Crystal record: CsRb3Ir2Sb4 (Amm2)

This crystal was derived from Cs2PtBi2 (Cmcm; itself a constructed crystal) by replacing 75% of the Cs by Rb in an ordered pattern, then replacing Bi by Sb, then replacing Pt by Ir.

Method
The geometry is from r2SCAN (VASP, 500 eV cutoff) under symmetry constraints. Single-point runs followed with the hybrid HSE06 (VASP) and TASK (VASP). Values from PBEsol (VASP) follow a separate relaxation.

Computing times, on virtual CPUs of a shared Intel Xeon server
Method | k-points | One run
r2SCAN (VASP) | 5×5×5 | 2.4 min on 6 CPUs
PBEsol (VASP) | 5×5×5 | 3.3 min on 2 CPUs
TASK (VASP) | 5×5×5 | 6.1 min on 2 CPUs
HSE06 (VASP) | 3×3×3 | 5.4 min on 16 CPUs
One run is the wall time to compute the 10-atom cell from scratch, at fixed geometry with those k-points, plus any analysis of its bands, orbitals and charges, which differs between methods.

An atom moved by 1.2 Å as the cell relaxed, so its bonds may not be those that it was built with. The cell's proportions changed by 49% as it relaxed. A machine-learned potential finds that this structure, once disturbed, distorts and gains at least 29 meV per atom. Spin-orbit coupling is left out of the properties listed below, though the crystal holds Ir and Sb. TASK is a meta-GGA for band gaps, whose exchange depends strongly on the kinetic energy density, with LDA correlation.

Properties
Property | Method and value
Band gap (eV) | r2SCAN gives 0.15, HSE06 gives 0.49, PBEsol gives 0.06, TASK gives 0.30
Formation energy (eV/atom) | r2SCAN gives −0.314, PBEsol gives −0.165
Volume per atom (Å³) | r2SCAN gives 39.27, PBEsol gives 37.78

The machine-learned potential MACE-MPA-0 has no result, as it relaxes the crystal to another structure.

Structure
The crystal is orthorhombic (Amm2). Its primitive cell in extended XYZ format, in Å:
10
Lattice="4.5269 -6.0315 0 4.5269 6.0315 0 0 0 7.1904" pbc="T T T"
Rb 4.527 -3.08 1.798
Rb 4.527 3.399 5.393
Rb 4.527 -2.419 5.393
Cs 4.527 1.562 1.798
Ir 4.527 -5.621 6.828
Ir 4.527 -5.621 3.958
Sb 1.374 -0.56 1.798
Sb 6.948 0.42 5.393
Sb 2.105 0.42 5.393
Sb 7.68 -0.56 1.798